Relaxed surfaces of Cr2Si (I4/mcm)

Miller indices refer to the conventional cell with roughly a = 5.6 Å, c = 4.6 Å. A slab's termination, or an adsorbate's site, needn't be the most stable one. Unless it was free, the lattice is the bulk crystal's, which may come from another functional.

A (112) slab (20 Cr and 10 Si atoms), relaxed in r2SCAN:
30
Lattice="4.7522 0 0 -0.0614 8.1893 0 0 0 23.9076" pbc="T T F"
Cr 0.575 2.048 7.389
Si 2.029 4.098 7.597
Si 1.879 8.161 7.634
Cr 4.42 4.76 7.93
Cr 4.253 7.448 7.889
Cr 3.06 2.049 8.56
Cr 1.768 6.093 9.099
Cr 0.692 0.75 9.81
Cr 0.665 3.397 9.912
Si 3.023 4.136 9.881
Si 2.955 8.173 9.875
Cr 4.295 6.184 10.515
Cr 3.016 2.051 11.306
Si 4.286 0.014 11.935
Cr 1.832 7.445 11.943
Si 4.251 4.146 11.972
Cr 1.892 4.903 11.964
Cr 0.77 2.108 12.601
Cr 4.181 6.165 13.392
Si 0.763 0.023 14.025
Cr 3.12 0.763 13.995
Si 0.769 4.176 14.032
Cr 3.094 3.409 14.096
Cr 1.956 6.256 14.808
Cr 0.725 2.11 15.347
Cr 4.223 4.9 16.017
Cr 4.056 7.588 15.977
Si 1.756 0.061 16.31
Si 1.845 4.188 16.273
Cr 3.211 2.112 16.518

A (211) slab (20 Cr and 10 Si atoms), relaxed in r2SCAN:
30
Lattice="4.7522 0 0 -1.0496 7.4436 0 0 0 24.5682" pbc="T T F"
Si 1.858 4.943 6.985
Cr 0.669 0.633 7.39
Cr 2.993 2.754 7.763
Cr -0.58 5.347 7.821
Si 0.63 3.159 8.009
Cr 1.873 7.143 8.131
Si 4.195 1.371 9.427
Cr 1.888 4.748 9.591
Cr 1.783 1.839 9.984
Cr -0.47 6.666 9.989
Cr 4.178 3.68 10.319
Si 1.898 7.087 10.597
Si 0.679 5.337 11.733
Cr 4.235 1.301 11.915
Cr 1.83 3.184 12.2
Cr 3.044 5.765 12.368
Cr 1.69 0.205 12.653
Si 4.196 3.613 12.836
Si 2.978 1.863 13.972
Cr 0.698 5.269 14.249
Cr 0.593 2.283 14.58
Cr 3.093 7.11 14.584
Cr 2.987 4.202 14.978
Si 1.73 0.134 15.141
Cr 3.002 1.806 16.438
Si -0.507 5.79 16.559
Cr 0.702 3.602 16.747
Cr 1.882 6.195 16.805
Cr 0.503 0.872 17.178
Si 3.017 4.007 17.584

A (101) slab (12 Cr and 6 Si atoms), relaxed in r2SCAN:
18
Lattice="4.7522 0 0 -1.2547 4.5836 0 0 0 24.2302" pbc="T T F"
Cr 3.076 2.404 7.191
Si 0.702 3.157 7.284
Cr 0.611 0.589 7.873
Cr 3.075 0.13 8.977
Si 1.798 2.249 9.324
Cr -0.54 2.923 9.593
Cr 0.646 0.641 10.865
Si 3.034 1.32 11.178
Cr 1.753 3.419 11.535
Cr -0.477 2.86 12.694
Si 4.248 0.375 13.052
Cr 1.883 1.055 13.366
Cr 1.815 3.356 14.638
Si -0.523 4.03 14.906
Cr 4.207 1.566 15.252
Cr 1.919 1.106 16.358
Si 0.573 3.121 16.946
Cr 2.951 3.876 17.039

A (111) slab (56 Cr and 28 Si atoms), relaxed in r2SCAN:
84
Lattice="8.1896 0 0 0.0713 12.6542 0 0 0 25.2278" pbc="T T F"
Cr 0.707 1.01 7.215
Cr 3.332 1.129 7.24
Si 0.026 3.46 7.712
Si 4.05 3.527 7.743
Si 4.169 9.851 7.756
Si 8.194 9.936 7.756
Cr 2.093 11.279 7.91
Cr 6.135 4.895 7.994
Cr 6.139 2.11 8.179
Cr 2.117 8.547 8.251
Cr 0.72 5.635 8.741
Cr 4.806 12.03 8.706
Cr 3.375 5.726 8.776
Cr 7.495 12.145 8.771
Cr 2.021 3.186 9.227
Si 4.293 7.996 9.232
Si 8.122 8.025 9.229
Cr 6.178 9.61 9.262
Si 0.028 1.755 9.478
Si 4.101 1.759 9.501
Cr 2.077 0.358 9.738
Cr 6.21 6.636 9.879
Cr 4.896 3.977 10.222
Cr 0.818 10.258 10.217
Cr 7.525 3.996 10.31
Cr 3.437 10.263 10.288
Cr 2.089 7.666 10.706
Cr 6.15 1.304 10.86
Si 0.115 6.255 11.106
Si 4.133 6.252 11.1
Si 4.188 12.547 11.061
Si 0.122 12.558 11.068
Cr 2.129 4.782 11.241
Cr 6.261 11.162 11.254
Cr 4.902 8.487 11.718
Cr 7.521 8.494 11.733
Cr 0.797 2.139 11.819
Cr 3.38 2.145 11.839
Cr 2.151 12.104 12.424
Cr 6.205 5.796 12.465
Si 0.078 4.391 12.632
Si 4.163 4.373 12.614
Si 0.1 10.696 12.595
Si 4.205 10.714 12.614
Cr 6.217 2.984 12.804
Cr 2.162 9.292 12.763
Cr 4.917 0.288 13.388
Cr 7.5 0.295 13.409
Cr 0.847 6.594 13.494
Cr 3.466 6.601 13.509
Cr 2.107 3.925 13.973
Cr 6.239 10.306 13.986
Si 0.063 8.833 14.122
Si 4.235 8.836 14.128
Si 0.056 2.53 14.159
Si 4.18 2.541 14.167
Cr 2.147 1.129 14.367
Cr 6.279 7.422 14.521
Cr 4.931 4.824 14.939
Cr 0.842 11.092 14.917
Cr 7.55 4.83 15.011
Cr 3.471 11.111 15.006
Cr 2.158 8.452 15.349
Cr 6.22 2.076 15.49
Si 0.079 0.679 15.749
Si 4.195 0.675 15.726
Cr 2.19 5.478 15.965
Si 0.246 7.062 15.999
Si 4.075 7.092 15.996
Cr 6.347 11.902 16
Cr 0.874 2.943 16.457
Cr 3.562 3.058 16.522
Cr 4.994 9.362 16.451
Cr 7.648 9.453 16.487
Cr 2.158 0.323 17.049
Cr 6.251 6.541 16.977
Cr 2.233 10.193 17.234
Cr 6.275 3.809 17.318
Si 0.174 5.152 17.472
Si 4.199 5.237 17.471
Si 0.153 11.628 17.516
Si 4.318 11.56 17.485
Cr 4.964 1.305 17.987
Cr 7.589 1.424 18.012

A (332) slab (36 Cr and 18 Si atoms), relaxed in r2SCAN:
54
Lattice="8.1896 0 0 0.0357 8.3136 0 0 0 23.903" pbc="T T F"
Si 0.037 3.074 7.018
Si 4.076 3.155 7.057
Cr 4.913 7.027 7.231
Cr 7.455 7.098 7.249
Cr 6.173 1.712 7.258
Cr 6.161 4.476 7.433
Si 0.142 0.977 8.133
Si 4.018 1.003 8.148
Cr 0.698 5.021 8.377
Cr 3.389 5.139 8.447
Cr 2.104 7.808 8.443
Cr 2.052 2.536 8.456
Cr 4.892 3.003 9.537
Cr 6.149 0.37 9.568
Cr 7.495 3 9.584
Cr 6.226 5.78 9.576
Si 0.066 7.178 9.597
Si 4.19 7.202 9.606
Cr 0.737 0.964 10.655
Cr 3.379 0.96 10.695
Cr 2.135 3.668 10.705
Si 0.073 5.074 10.804
Si 4.179 5.085 10.807
Cr 2.115 6.486 10.866
Cr 6.218 1.571 11.859
Si 4.169 2.976 11.946
Cr 7.508 7.147 11.945
Si 0.068 2.991 11.958
Cr 6.209 4.396 12.044
Cr 4.955 7.134 11.959
Cr 2.158 7.795 13.037
Si 0.059 0.882 13.097
Si 4.164 0.893 13.099
Cr 2.102 2.3 13.2
Cr 0.857 5.007 13.209
Cr 3.5 5.004 13.249
Cr 6.2 0.188 14.327
Cr 4.932 2.968 14.319
Cr 6.279 5.596 14.336
Si 0.083 7.08 14.298
Si 4.207 7.103 14.307
Cr 7.536 2.963 14.367
Cr 2.185 3.433 15.448
Cr 0.848 0.829 15.457
Cr 3.539 0.947 15.527
Cr 2.169 6.473 15.46
Si 0.219 4.965 15.756
Si 4.096 4.99 15.771
Cr 6.265 1.492 16.471
Cr 6.254 4.257 16.648
Cr 5.009 7.184 16.654
Cr 7.551 7.254 16.674
Si 0.161 2.813 16.847
Si 4.2 2.893 16.885

A (312) slab (32 Cr and 16 Si atoms), relaxed in r2SCAN:
48
Lattice="4.7522 0 0 0.2051 11.643 0 0 0 25.9733" pbc="T T F"
Si 3.061 9.406 6.933
Cr 2.796 0.163 7.636
Cr 0.618 9.944 7.72
Cr 1.897 5.29 8.228
Cr 4.236 7.455 8.164
Si 1.875 7.882 8.345
Si 4.134 2.163 8.415
Cr 4.162 4.56 9.134
Cr 1.706 2.725 9.166
Cr 0.556 0.159 9.488
Cr 3.129 9.816 9.514
Si 2.938 0.701 10.042
Si 0.691 6.452 10.076
Cr 3.03 7.017 10.529
Cr 0.669 8.9 10.47
Cr 4.226 2.543 11.017
Cr 1.835 4.46 11.061
Si 1.92 10.828 11.479
Si 4.207 4.997 11.57
Cr 1.699 1.631 12.03
Cr 4.285 11.368 12.052
Cr 3.076 8.811 12.405
Cr 0.737 6.898 12.519
Si 0.689 9.357 12.939
Si 2.993 3.502 13.035
Cr 2.945 5.961 13.455
Cr 0.606 4.047 13.568
Cr 4.149 1.491 13.922
Cr 1.983 11.227 13.944
Si 4.227 7.862 14.404
Si 1.762 2.03 14.495
Cr 1.847 8.398 14.912
Cr 4.208 10.315 14.957
Cr 0.652 5.842 15.444
Cr 3.013 3.959 15.503
Si 0.539 0.514 15.931
Si 2.991 6.407 15.897
Cr 2.921 1.057 16.486
Cr 0.553 3.042 16.46
Cr 4.272 8.298 16.84
Cr 1.976 10.134 16.807
Si 1.807 4.976 17.629
Si 4.3 10.695 17.558
Cr 1.785 7.569 17.745
Cr 4.199 5.404 17.809
Cr 0.68 1.053 18.337
Cr 3.064 2.914 18.254
Si 0.621 3.452 19.04

A (321) slab (28 Cr and 14 Si atoms), relaxed in r2SCAN:
42
Lattice="4.7522 0 0 1.3983 11.1513 0 0 0 24.4524" pbc="T T F"
Cr 3.197 3.222 7.193
Si 3.155 7.965 7.191
Cr 4.333 5.768 7.613
Si 1.971 5.94 7.793
Cr 5.484 8.172 8.072
Cr 5.549 10.929 8.166
Si 0.769 3.869 8.495
Cr 3.099 9.879 8.743
Cr 1.798 1.695 8.974
Si 4.174 2.023 9.409
Cr 3.055 4.352 9.653
Cr 3.132 7.231 9.696
Cr 5.423 6.008 10.125
Si 2.985 0.062 10.367
Cr 5.518 9.011 10.448
Cr 0.577 0.378 11.016
Cr 0.704 3.417 11.071
Si 3.126 9.304 11.148
Cr 2.968 2.148 11.656
Cr 3.095 5.167 11.932
Si 1.919 7.357 11.87
Cr 4.291 7.619 12.521
Si 0.714 5.429 12.582
Cr 4.417 10.638 12.796
Si 4.26 3.481 13.304
Cr 0.658 1.257 13.437
Cr 1.93 9.369 13.381
Cr 1.868 3.774 14.004
Si 3.003 1.572 14.085
Cr 1.963 6.778 14.328
Cr 4.254 5.554 14.757
Cr 4.331 8.434 14.8
Si 3.212 10.763 15.044
Cr 5.588 11.09 15.479
Cr 4.287 2.907 15.709
Si 1.865 8.917 15.957
Cr 1.837 1.857 16.286
Cr 1.902 4.614 16.381
Si 5.415 6.846 16.66
Cr 3.053 7.017 16.839
Si 4.231 4.821 17.262
Cr 4.188 9.564 17.26
